Relaxed surfaces of Sc3Al5O12 (Ia-3d)

Miller indices refer to the conventional cell with roughly a = 11.7 Å. A slab's termination, or an adsorbate's site, needn't be the most stable one. Unless it was free, the lattice is the bulk crystal's, which may come from another functional.

A (210) slab (80 Al, 192 O and 48 Sc atoms), relaxed in r2SCAN with the first 130 atoms held:
320
Lattice="11.6707 0 0 0 26.0964 0 0 0 25.1392" pbc="T T F"
O 7.595 0.428 10.647
O 3.236 3.699 10.631
O 9.911 13.477 10.647
O 2.599 16.747 10.631
Al 0 7.829 10.729
Sc 5.835 7.829 10.729
O 1.158 9.134 10.667
Sc 0 20.877 10.729
Al 5.835 20.877 10.729
O 4.677 22.182 10.667
O 8.115 7.417 10.879
O 9.391 20.466 10.879
O 5.197 5.721 10.969
O 6.993 9.704 10.953
O 0.638 18.769 10.969
O 10.513 22.753 10.953
O 11.352 3.931 11.328
O 0.638 6.291 11.255
O 6.154 16.979 11.328
O 5.197 19.34 11.255
O 11.352 1.288 11.434
Sc 1.459 2.61 11.381
Al 4.377 2.61 11.381
Sc 7.294 2.61 11.381
Al 10.212 2.61 11.381
Sc 2.918 5.872 11.381
Al 8.753 5.872 11.381
Al 2.918 9.134 11.381
Al 8.753 9.134 11.381
Sc 2.918 12.396 11.381
Al 8.753 12.396 11.381
O 6.154 14.337 11.434
Al 1.459 15.658 11.381
Sc 4.377 15.658 11.381
Al 7.294 15.658 11.381
Sc 10.212 15.658 11.381
Sc 2.918 18.92 11.381
Al 8.753 18.92 11.381
Al 2.918 22.182 11.381
Al 8.753 22.182 11.381
Sc 2.918 25.444 11.381
Al 8.753 25.444 11.381
O 5.197 11.976 11.507
O 0.638 25.024 11.507
O 10.513 8.563 11.809
O 0.638 12.546 11.793
O 6.993 21.611 11.809
O 5.197 25.595 11.793
O 9.391 10.85 11.883
O 8.115 23.898 11.883
Sc 0 10.439 12.033
Al 5.835 10.439 12.033
Al 0 23.487 12.033
Sc 5.835 23.487 12.033
O 3.236 1.521 12.131
O 7.595 4.791 12.115
O 4.677 9.133 12.095
O 2.599 14.569 12.131
O 9.911 17.839 12.115
O 1.158 22.182 12.095
O 5.517 3.36 12.47
O 2.279 10.565 12.453
O 0.319 16.408 12.47
O 3.556 23.613 12.453
O 9.072 2.663 12.702
O 1.76 4.506 12.685
Al 0 5.219 12.686
Al 5.835 5.219 12.686
O 9.911 5.933 12.686
O 2.599 7.776 12.669
O 8.434 15.711 12.702
O 4.076 17.554 12.685
Al 0 18.267 12.686
Al 5.835 18.267 12.686
O 7.595 18.981 12.686
O 3.236 20.824 12.669
O 6.154 7.079 12.902
O 8.115 12.922 12.919
O 11.352 20.127 12.902
O 9.391 25.97 12.919
O 8.434 8.918 13.24
O 9.072 21.966 13.24
Sc 0 0 13.338
Al 5.835 0 13.338
O 6.993 1.305 13.277
O 4.076 5.648 13.256
Al 0 13.048 13.338
Sc 5.835 13.048 13.338
O 10.513 14.353 13.277
O 1.76 18.696 13.256
O 3.556 12.637 13.489
O 2.279 25.685 13.489
O 1.158 1.875 13.562
O 6.474 10.94 13.579
O 4.677 14.924 13.562
O 11.032 23.989 13.579
O 0.319 9.15 13.937
O 11.032 11.511 13.864
O 5.517 22.198 13.937
O 6.474 24.559 13.864
Al 2.918 1.305 13.991
Al 8.753 1.305 13.991
Al 2.918 4.567 13.991
Sc 8.753 4.567 13.991
O 0.319 6.508 14.044
Al 1.459 7.829 13.991
Sc 4.377 7.829 13.991
Al 7.294 7.829 13.991
Sc 10.212 7.829 13.991
Al 2.918 11.091 13.991
Sc 8.753 11.091 13.991
Al 2.918 14.353 13.991
Al 8.753 14.353 13.991
Al 2.918 17.615 13.991
Sc 8.753 17.615 13.991
O 5.517 19.556 14.044
Sc 1.459 20.877 13.991
Al 4.377 20.877 13.991
Sc 7.294 20.877 13.991
Al 10.212 20.877 13.991
Al 2.918 24.139 13.991
Sc 8.753 24.139 13.991
O 11.032 4.147 14.117
O 6.474 17.195 14.117
O 4.677 0.734 14.419
O 6.474 4.718 14.402
O 1.158 13.782 14.419
O 11.032 17.766 14.402
O 3.556 3.021 14.492
O 2.279 16.069 14.492
O 4.349 7.127 7.33
O 1.486 20.175 7.33
O 7.398 8.632 7.578
O 10.108 21.68 7.578
O 8.351 5.504 7.696
O 11.444 9.912 7.696
O 9.155 18.552 7.696
O 6.062 22.96 7.696
O 8.046 2.491 7.768
Al 5.784 7.938 7.781
O 9.46 15.539 7.768
Al 0.051 20.986 7.781
Al 0.358 8.35 7.942
O 3.105 11.716 7.858
Al 5.478 21.398 7.942
O 2.73 24.765 7.858
O 2.023 8.465 8
O 3.813 21.513 8
O 3.25 2.028 8.083
O 10.581 3.967 8.098
O 8.908 11.646 8.06
O 2.585 15.076 8.083
O 6.925 17.015 8.098
O 8.598 24.694 8.06
Sc 6.091 2.458 8.268
Sc 11.415 15.507 8.268
O 6.47 0.513 8.386
Al 11.487 2.563 8.364
O 4.715 4.163 8.408
O 11.036 13.561 8.386
Al 6.019 15.611 8.364
O 1.121 17.211 8.408
Al 3.097 7.141 8.521
Al 2.738 20.189 8.521
Al 2.879 0.401 8.588
O 10.866 1.037 8.565
Al 8.734 4 8.645
Sc 8.463 7.114 8.623
Al 2.957 13.449 8.588
O 6.64 14.085 8.565
Al 8.772 17.049 8.645
Sc 9.043 20.162 8.623
Sc 8.603 0.674 8.675
Al 10.165 10.631 8.702
O 5.719 11.682 8.734
Sc 8.903 13.723 8.675
Al 7.341 23.679 8.702
O 0.117 24.73 8.734
Al 2.999 3.718 8.801
Sc 7.355 10.459 8.828
Al 4.323 10.715 8.75
Al 2.836 16.767 8.801
Sc 10.151 23.507 8.828
Al 1.512 23.763 8.75
O 2.301 5.546 8.923
O 5.22 9.197 8.892
Sc 1.512 10.764 8.908
O 3.534 18.594 8.923
O 0.615 22.246 8.892
Sc 4.324 23.812 8.908
O 6.37 6.768 9.021
O 11.233 7.281 9.022
O 11.136 19.817 9.021
O 6.273 20.329 9.022
O 1.144 3.265 9.234
O 4.691 16.313 9.234
Al 5.777 5.144 9.378
Al 0.059 18.193 9.378
Sc 11.582 5.123 9.5
O 9.183 9.424 9.546
Sc 5.924 18.172 9.5
O 8.323 22.472 9.546
O 7.03 3.949 9.611
O 1.697 12.735 9.615
O 10.476 16.997 9.611
O 4.139 25.783 9.615
O 1.719 0.567 9.946
O 9.553 5.374 9.938
O 11.346 11.232 9.893
O 4.117 13.616 9.946
O 7.953 18.422 9.938
O 6.16 24.28 9.893
Al 5.912 13.015 9.966
Al 11.594 26.063 9.966
Al 5.881 0.046 10.063
O 9.08 2.611 10.088
O 3.207 10.528 10.132
Al 11.625 13.095 10.063
O 8.426 15.659 10.088
O 2.628 23.576 10.132
O 7.585 12.335 10.17
O 9.921 25.383 10.17
O 5.546 1.88 10.342
O 3.458 7.597 10.277
O 0.289 14.928 10.342
O 2.378 20.646 10.277
Sc 5.861 2.592 14.635
Sc 11.645 15.64 14.635
Al 0.063 2.644 14.707
O 4.081 10.004 14.727
Al 5.773 15.692 14.707
O 1.754 23.053 14.727
O 10.488 1.42 14.849
O 8.478 6.733 14.797
O 7.018 14.468 14.849
O 9.028 19.782 14.797
O 8.1 2.761 15.046
O 9.406 15.809 15.046
O 6.287 8.651 15.132
O 11.219 21.699 15.132
O 1.688 11.139 15.239
O 9.072 12.955 15.233
O 4.147 24.187 15.239
O 8.434 26.003 15.233
O 2.561 7.989 15.294
Al 5.795 10.502 15.323
O 3.274 21.037 15.294
Al 0.04 23.551 15.323
O 9.862 9.651 15.385
Al 11.619 10.47 15.391
O 5.418 12.338 15.436
O 7.644 22.699 15.385
Al 5.887 23.519 15.391
O 0.417 25.386 15.436
O 2.405 5.185 15.574
O 3.431 18.233 15.574
O 4.666 6.641 15.768
O 1.17 19.689 15.768
Sc 0.24 5.245 15.856
Sc 5.595 18.293 15.856
O 2.65 1.149 16.035
Al 5.742 5.247 15.978
O 3.186 14.197 16.035
Al 0.093 18.295 15.978
O 7.566 10.923 16.052
O 9.94 23.972 16.052
O 0.775 3.321 16.175
O 5.06 16.369 16.175
Sc 1.386 12.875 16.33
Sc 4.45 25.923 16.33
O 5.981 1.479 16.401
Sc 2.937 3.203 16.406
O 11.525 14.527 16.401
Sc 2.898 16.251 16.406
Sc 10.352 0.054 16.474
Al 7.306 0.355 16.511
Al 2.943 6.773 16.521
O 10.47 6.916 16.464
Al 8.528 9.563 16.475
Sc 7.154 13.102 16.474
Al 10.2 13.403 16.511
Al 2.893 19.821 16.521
O 7.036 19.964 16.464
Al 8.978 22.612 16.475
O 4.744 3.967 16.614
O 9.19 4.622 16.609
Al 8.603 6.463 16.622
O 11.225 11.942 16.618
O 1.092 17.015 16.614
O 8.316 17.671 16.609
Al 8.903 19.512 16.622
O 6.281 24.99 16.618
Al 8.69 2.959 16.653
Sc 3.15 9.856 16.713
Al 8.816 16.007 16.653
Sc 2.685 22.904 16.713
O 0.591 9.406 16.827
Al 4.353 12.974 16.773
O 5.244 22.454 16.827
Al 1.483 26.023 16.773
O 6.877 6.071 17.011
O 5.185 9.949 16.991
O 10.629 19.119 17.011
O 0.651 22.997 16.991
Al 0.142 7.818 17.089
Sc 5.683 7.994 17.1
Al 5.693 20.866 17.089
Sc 0.152 21.043 17.1
O 1.261 6.53 17.27
O 8.161 8.169 17.346
O 3.047 11.897 17.283
O 4.575 19.578 17.27
O 9.345 21.218 17.346
O 2.788 24.945 17.283
O 8.663 1.363 17.351
O 8.843 14.411 17.351
O 0.112 0.514 17.654
O 3.682 7.96 17.656
O 5.724 13.562 17.654
O 2.153 21.009 17.656

A (310) slab (60 Al, 144 O and 36 Sc atoms), relaxed in r2SCAN with the first 101 atoms held:
240
Lattice="11.6707 0 0 -5.8353 18.453 0 0 0 27.2085" pbc="T T F"
O 6.993 0.504 11.495
Sc 2.918 3.229 11.538
Al 8.753 3.229 11.538
O -1.76 8.722 11.495
Sc 0 17.069 11.538
Al 5.835 17.069 11.538
O 3.236 11.755 11.622
O 5.197 2.832 11.723
O 2.279 16.683 11.746
O 0.638 3.437 11.924
O 7.595 9.933 11.899
Al 2.918 0 11.999
Al 8.753 0 11.999
O 2.599 5.487 11.974
O 0.319 7.355 12.049
Al 0 9.226 11.999
Al 5.835 9.226 11.999
O -0.319 11.098 11.95
O -2.599 12.966 12.025
O 4.076 8.52 12.1
O -0.638 15.016 12.075
O 9.391 1.77 12.253
O 6.474 15.621 12.276
O 8.434 6.698 12.377
Sc 0 1.384 12.461
Al 5.835 1.384 12.461
O 1.76 9.731 12.504
Sc -2.918 15.224 12.461
Al 2.918 15.224 12.461
O 4.677 17.949 12.504
O 4.677 0.101 12.706
O 5.517 13.295 12.683
O 2.279 1.568 12.858
Al -1.459 11.994 12.922
Sc 1.459 11.994 12.922
Al 4.377 11.994 12.922
Sc 7.294 11.994 12.922
O 8.115 3.967 12.986
O -1.158 5.435 13.138
O 5.517 10.694 13.162
O 4.677 6.04 13.34
O 1.76 14.258 13.34
Al 0 4.152 13.383
Sc 5.835 4.152 13.383
Al 2.918 8.765 13.383
Sc 8.753 8.765 13.383
O -3.236 17.291 13.467
O 3.556 3.766 13.591
O 6.474 8.368 13.568
O 4.076 15.469 13.744
Al 2.918 5.536 13.845
Al 8.753 5.536 13.845
O -0.638 8.972 13.77
O -2.599 11.023 13.819
Al 0 14.762 13.845
Al 5.835 14.762 13.845
O 0.319 16.634 13.796
O 8.434 0.049 13.871
O 6.474 2.099 13.92
O -0.319 12.891 13.894
O -4.076 14.056 13.945
O -0.638 2.704 14.122
O 2.279 7.306 14.099
O 3.236 12.234 14.223
Al 2.918 2.307 14.306
Sc 8.753 2.307 14.306
O 1.158 5.032 14.35
Sc 0 6.92 14.306
Al 5.835 6.92 14.306
O -1.76 15.267 14.349
O 0.319 0.378 14.528
O 6.993 5.636 14.551
O 9.391 7.104 14.704
O 3.556 9.503 14.831
Al -4.377 17.53 14.767
Sc -1.459 17.53 14.767
Al 1.459 17.53 14.767
Sc 4.377 17.53 14.767
O 1.158 10.971 14.984
O 6.154 16.23 15.007
O 4.076 1.34 15.186
Al 0 9.688 15.229
Sc 5.835 9.688 15.229
O 6.993 11.576 15.185
Al -2.918 14.301 15.229
Sc 2.918 14.301 15.229
O 9.072 4.374 15.312
O 8.115 9.302 15.436
O 5.197 13.903 15.413
O 1.76 2.552 15.59
O 5.517 3.717 15.641
O 0.638 14.508 15.615
Al 0 1.845 15.69
Al 5.835 1.845 15.69
O 3.236 5.585 15.716
Al -2.918 11.072 15.69
Al 2.918 11.072 15.69
O 2.599 16.558 15.664
O 0.319 18.427 15.739
O 9.911 1.139 15.791
O 5.197 7.635 15.765
O 9.492 5.72 7.5
O 7.111 7.289 7.692
O 1.206 7.68 7.841
O 2.992 1.976 8.032
O 2.216 5.311 7.965
Al 6.1 5.926 7.965
Sc -0.026 5.771 8.08
O -0.831 10.194 8.076
Sc -2.898 10.457 8.066
O 11.413 0.189 8.234
O 6.695 10.728 8.157
O 4.622 6.677 8.309
Al 0.142 16.686 8.289
O 8.966 2.013 8.364
Al 2.849 7.115 8.375
Al 8.806 7.108 8.426
O -0.603 3.889 8.45
O 6.616 4.408 8.466
Al 6.021 16.976 8.461
O 1.596 17.636 8.525
Al 2.822 3.763 8.593
Al 0.029 8.721 8.63
O 3.709 8.932 8.607
Sc 8.986 4.13 8.681
Sc 5.677 8.732 8.785
O -3.975 17.312 8.759
O -1.315 17.613 8.78
Al 4.173 1.01 8.942
O -1.124 7.434 8.976
Al 10.221 1.086 9.107
O 5.649 1.863 9.078
O 8.403 8.85 9.091
O 2.143 11.394 9.303
Sc 1.431 1.107 9.364
Sc 7.448 1.151 9.357
Al 5.89 11.58 9.485
O 4.617 12.825 9.48
Al -2.685 16.498 9.562
Sc 0.167 11.425 9.731
O -1.095 13.196 9.653
Sc 2.826 16.527 9.746
O 1.664 3.169 9.776
O 4.064 4.089 9.814
O -2.617 11.231 9.848
O 0.519 15.764 9.816
O 8.44 6.141 9.87
Al 5.817 3.598 10.036
O 5.253 16.317 9.974
O -3.152 14.839 10.06
Al -0.037 3.685 10.193
O 0.295 5.554 10.169
O 2.677 7.281 10.18
O 0.647 9.404 10.166
Al 2.922 12.762 10.212
Al -2.826 13.049 10.238
O 3.384 18.434 10.15
O -0.364 1.811 10.267
O 7.557 3.007 10.331
Sc 2.914 9.694 10.31
O 5.292 10.161 10.375
O 6.994 12.689 10.401
O 3.246 1.041 10.461
Al -2.923 9.661 10.625
Al -0.063 14.257 10.579
O 9.916 4.202 10.7
Sc 5.588 14.213 10.702
O 6.137 7.758 10.752
O 1.209 13.11 10.839
O 3.457 14.545 10.882
Al 1.454 6.447 11.09
Al 7.26 6.421 11.102
O 6.035 5.184 11.234
Sc -1.458 6.423 11.162
O -2.207 16.905 11.194
Sc 4.35 6.504 11.268
O -4.68 18.339 11.288
O 0.598 8.164 15.876
O -2.324 12.81 15.889
O -3.229 17.819 15.989
O 7.554 2.275 16.051
Sc 2.999 7.745 16.152
O -1.165 10.596 16.179
Al 8.754 7.793 16.271
Sc 0.005 12.465 16.334
Al 5.912 12.468 16.253
Sc 1.445 4.466 16.541
Sc 7.255 4.576 16.536
O 4.743 11.161 16.462
O 2.369 12.722 16.501
O -0.202 3.325 16.719
Al 4.331 4.554 16.733
O -3.433 15.12 16.709
O -1.172 16.537 16.741
Al 10.12 4.368 16.777
O -0.514 5.827 16.796
O 7.601 6.674 16.966
Sc 6.064 15.224 17.022
O 2.577 9.871 17.146
Al -0.031 15.253 17.12
Sc 3.121 1.482 17.174
Al 8.752 1.676 17.169
O 4.66 17.111 17.18
O 0.753 0.993 17.299
O 5.212 1.615 17.428
Al 5.85 7.252 17.445
Al 0.002 7.445 17.442
O -1.67 8.214 17.438
O -3.48 11.169 17.407
Al -2.893 16.811 17.414
O 3.078 3.587 17.499
Al 2.802 16.793 17.479
O 5.548 5.464 17.579
O 6.591 13.378 17.597
O 3.52 14.882 17.633
O 8.935 3.449 17.745
O 1.732 6.779 17.741
O 6.416 8.961 17.789
O -0.891 13.855 17.755
Al -5.658 17.977 17.812
Sc -0.136 18.183 17.804
O 8.25 0.121 17.879
Sc -2.875 13.04 17.907
Al 3.045 13.271 18.006
O 1.119 16.293 17.968
O 4.075 7.856 18.06
O 0.398 11.431 18.095
O -4.595 16.69 18.198
Sc -1.126 10.051 18.312
O -2.165 18.191 18.333
Sc 4.512 10.07 18.548
Al 7.328 10.248 18.641
Al 1.839 10.608 18.64
O 0.543 8.772 18.677
Al 2.359 8.097 18.751
O 3.084 11.903 18.979
O 5.97 10.931 19.416
O -2.14 11.558 19.44
O -2.772 10.216 19.619
O 2.799 9.482 19.71

A (411) slab (80 Al, 192 O and 48 Sc atoms), relaxed in r2SCAN with the first 136 atoms held:
320
Lattice="16.5048 0 0 -8.2524 17.506 0 0 0 28.0869" pbc="T T F"
O -3.333 8.233 11.727
O 0.226 10.75 11.726
O 5.822 15.23 11.782
Al 2.063 3.404 11.905
Al 10.316 3.404 11.905
Sc 2.063 12.157 11.905
Sc 10.316 12.157 11.905
O 5.822 9.084 12.028
O 0.226 13.564 12.083
O -3.333 16.081 12.083
Sc 3.095 0 12.249
Al 11.347 0 12.249
O 1.47 6.583 12.159
Sc 1.032 8.753 12.249
Al 9.284 8.753 12.249
O 8.929 13.989 12.234
O -2.657 10.899 12.33
O 3.107 15.761 12.309
O -0.793 16.774 12.328
O 13.055 5.662 12.384
O -1.019 2.571 12.481
O 4.352 6.087 12.535
O 14.809 0.119 12.629
Al 0 0.973 12.593
Al 8.252 0.973 12.593
O 1.696 1.826 12.556
Al -4.126 9.726 12.593
Al 4.126 9.726 12.593
O 3.9 13.364 12.651
O -7.234 16.88 12.705
O -4.803 13.789 12.801
Al 5.158 1.945 12.937
Sc 13.41 1.945 12.937
O 9.045 2.678 12.857
O 5.145 3.69 12.876
O 10.909 8.552 12.855
Al -1.032 10.698 12.937
Sc 7.221 10.698 12.937
O -0.677 5.462 12.952
O 6.783 12.868 13.027
O 11.586 3.37 13.102
O 8.026 5.887 13.102
O 2.431 10.367 13.158
Sc -2.063 7.294 13.28
Sc 6.189 7.294 13.28
Al -2.063 16.047 13.28
Al 6.189 16.047 13.28
O 2.431 4.222 13.403
O 6.783 1.72 13.534
O 8.026 8.701 13.459
O -4.919 11.218 13.459
Al -1.032 3.89 13.624
Sc 7.221 3.89 13.624
O -0.677 9.126 13.609
Sc -3.095 12.643 13.624
Al 5.158 12.643 13.624
O 10.909 6.036 13.706
O 5.145 10.898 13.684
O 9.045 11.911 13.703
O 11.702 0.8 13.76
O 3.9 1.225 13.91
O -1.696 14.47 13.932
O 1.019 15.214 13.856
Al 4.126 4.863 13.968
Al 12.379 4.863 13.968
O 4.352 8.501 14.026
O 1.696 12.762 14.004
Al 0 13.616 13.968
Al 8.252 13.616 13.968
O -1.019 12.017 14.08
O 13.848 3.689 14.23
O -3.449 8.926 14.176
O 7.46 15.321 14.233
O 8.929 0.599 14.327
Sc 1.032 5.835 14.312
Al 9.284 5.835 14.312
Al -5.158 14.588 14.312
Sc 3.095 14.588 14.312
O -5.145 16.333 14.252
O 1.47 8.005 14.402
O 0.226 1.024 14.477
O 5.822 5.504 14.533
O 4.919 16.014 14.478
Sc 2.063 2.431 14.656
Sc 10.316 2.431 14.656
Al 2.063 11.184 14.656
Al 10.316 11.184 14.656
O 0.226 3.839 14.834
O 13.171 6.355 14.834
O -2.431 16.865 14.779
O 9.722 14.364 14.91
O 8.929 4.264 14.985
Al 3.095 7.78 15
Sc 11.347 7.78 15
Sc -7.221 16.533 15
Al 1.032 16.533 15
O 13.848 1.173 15.081
O 3.107 6.036 15.06
O -0.793 7.048 15.079
O 4.803 13.443 15.135
O 7.234 10.351 15.231
Al 4.126 0 15.344
Al 12.379 0 15.344
Al 0 8.753 15.344
Al 8.252 8.753 15.344
O 9.948 9.607 15.307
O -3.9 13.868 15.286
O 3.9 3.638 15.401
O 6.557 7.899 15.38
O 9.271 7.155 15.456
O 11.702 4.063 15.552
O 0.793 10.458 15.608
O -3.107 11.47 15.627
O 2.657 16.333 15.606
Sc 7.221 0.973 15.687
Al 15.473 0.973 15.687
Al -3.095 9.726 15.687
Sc 5.158 9.726 15.687
O 7.576 13.242 15.702
O 6.783 3.142 15.777
O 2.431 0.641 15.908
O 3.333 11.151 15.853
O -0.226 13.667 15.853
Al -2.063 6.322 16.031
Al 6.189 6.322 16.031
Sc -2.063 15.075 16.031
Sc 6.189 15.075 16.031
O 11.586 1.492 16.209
O 10.683 12.002 16.154
O -0.226 16.482 16.21
O -1.47 9.501 16.285
Al 5.158 2.918 16.375
Sc 13.41 2.918 16.375
Sc -1.032 11.671 16.375
Al 7.221 11.671 16.375
O 7.576 16.907 16.36
O 7.512 7.76 7.463
O 2.666 7.434 7.849
Sc 6.249 9.43 7.95
O 5.36 5.758 8.02
Al 6.97 6.268 8.09
O 10.585 6.282 8.081
Al 4.119 6.835 8.594
O 4.827 10.766 8.597
O -4.46 11.231 8.634
O 11.553 0.929 8.737
O 0.773 2.877 8.742
Al 1.218 7.614 8.733
Al 12.134 6.824 8.84
O -2.736 7.342 8.95
Sc 9.262 7.802 8.926
O 9.583 9.804 8.871
Al -5.626 12.635 8.851
O 8.684 2.981 8.972
Al 3.245 16.733 9.061
Sc 10.052 4.589 9.222
O 8.208 5.783 9.22
O 4.974 8.228 9.233
Sc 1.768 4.506 9.332
O 2.947 1.054 9.351
Al 1.283 1.38 9.425
O 0.675 6.157 9.412
O 0.925 9.125 9.425
O 14.274 1.333 9.456
O 5.564 3.023 9.511
Al 11.238 9.917 9.466
O 1.597 16.593 9.467
Sc 3.016 10.038 9.6
Sc 9.614 1.161 9.722
O 11.307 8.154 9.662
O 7.352 9.165 9.653
O -1.044 12.287 9.749
O 4.57 15.927 9.707
O -1.717 9.911 9.881
Al 8.41 10.733 9.933
Al -0.059 10.759 9.935
O 1.7 11.404 9.862
O 9.488 12.21 9.928
Al 12.582 1.814 9.957
Al 4.179 2.086 9.998
Al 7.251 2.888 9.982
O 12.045 5.432 9.951
O 3.488 5.962 10.029
Al 5.249 11.712 10.041
O -4.652 13.348 10.133
O 5.213 13.415 10.193
O -0.932 15.303 10.189
O 10.89 2.732 10.34
Sc -1.082 2.827 10.322
Al -2.144 8.27 10.313
Sc -3.023 11.646 10.275
O -1.455 4.901 10.359
O 7.895 15.63 10.366
Al 6.145 8.29 10.542
Sc 6.273 16.96 10.491
O 0.114 0.999 10.626
O 7.559 1.243 10.631
O 3.271 3.478 10.629
O 6.937 11.588 10.587
O 2.425 13.988 10.69
Sc -1.816 16.934 10.695
Al -1.033 13.658 10.822
Al 13.412 4.844 10.876
O 13.379 3.102 10.972
O 0.812 4.191 11.028
Sc 5.182 4.789 11.019
O -4.814 10.542 11.048
O -5.549 15.824 11.035
O 6.464 6.639 11.08
O 9.172 7.427 11.071
O 4.033 10.945 11.124
Sc 7.081 13.75 11.052
O 7.169 4.176 11.232
O 9.779 4.943 11.211
Al 8.158 5.83 11.23
Al -0.119 5.859 11.2
Al 4.12 14.532 11.151
O 12.612 0.669 11.308
O -0.821 7.555 11.331
Al -4.196 14.57 11.343
O 4.765 1.147 11.376
O 3.047 8.567 11.393
Sc 1.225 15.345 11.39
O -2.637 13.458 11.514
Al -7.236 15.576 11.49
Al 3.087 6.811 11.564
O 8.946 10.328 11.612
O 9.764 0.436 11.667
Sc 11.431 6.876 11.757
O 5.159 1.17 16.333
O 2.574 13.777 16.351
O 9.063 2.237 16.493
O 3.346 8.675 16.519
O -1.484 4.805 16.615
O 12.138 8.997 16.566
O -0.985 2.354 16.709
Al 8.341 4.02 16.66
Al -4.14 12.633 16.742
Al 4.071 12.676 16.698
O -3.793 16.165 16.72
O 11.436 6.562 16.844
O 1.757 2.92 16.897
Al 0.135 3.857 16.857
O 1.172 5.445 16.939
O 7.48 5.555 16.87
O 5.581 11.538 16.938
O 4.793 16.769 16.902
Sc 3.286 4.797 17.045
Al 11.363 4.863 17.133
O 0.553 8.318 17.131
Al 1.005 13.658 17.119
O 4.712 6.45 17.161
O 8.405 8.902 17.195
Al 10.269 1.34 17.337
O -2.36 13.256 17.35
Sc 9.37 13.577 17.259
Sc 2.162 10.486 17.426
O 4.763 14.166 17.445
O -2.603 7.034 17.521
O 8.488 11.619 17.515
O -6.814 15.776 17.453
Al 2.191 1.239 17.568
Sc 10.295 10.045 17.613
O 9.731 4.58 17.684
O 5.673 9.013 17.696
O 0.64 11.999 17.724
Sc 3.149 15.551 17.666
O 4.528 3.599 17.836
O -5.125 13.874 17.763
O 7.218 0.565 17.9
Sc 9.066 6.912 17.869
Al 12.201 7.843 17.932
O 12.814 4.298 17.979
Al 0.893 6.818 17.995
Al 4.228 7.996 17.955
O 7.15 14.987 17.983
Al -5.085 15.721 17.961
Al 0.063 16.555 17.996
O -4.27 11.34 18.062
O 1.147 15.049 18.136
Al 8.153 16.56 18.07
O 3.374 11.807 18.223
O 1.733 17.436 18.199
O 0.69 0.75 18.29
O 13.537 1.583 18.269
Sc -1.36 8.552 18.27
O -1.501 15.597 18.322
Sc -2.883 17.332 18.256
O 3.381 0.242 18.412
O 10.581 8.21 18.523
Al 5.283 17.324 18.53
Sc -1.9 5.188 18.587
Al 7.253 8.911 18.553
Sc 15.528 1.809 18.732
O -0.514 3.796 18.746
O -1.497 10.608 18.735
O 2.341 7.237 18.944
Al 5.696 14.458 18.921
O -0.535 6.776 19.022
Sc 5.197 11.18 19.006
Al -1.963 13.982 18.987
O -3.251 8.81 19.094
O 7.728 7.382 19.16
O 6.91 17.299 19.172
O 3.759 9.29 19.273
Al -3.241 10.576 19.303
Al -0.116 11.532 19.303
Al 8.498 11.636 19.296
O 9.24 13.258 19.325
O 4.552 15.873 19.281
O -4.005 15.691 19.44
O 7.144 10.446 19.476
O 10.046 10.839 19.46
O 1.042 10.08 19.583
Sc -5.167 12.538 19.608
Al 2.184 8.803 19.695
O 5.789 12.9 19.665
O -0.756 13.036 19.805
O -3.528 14.336 19.835
O -3.76 11.601 20.567
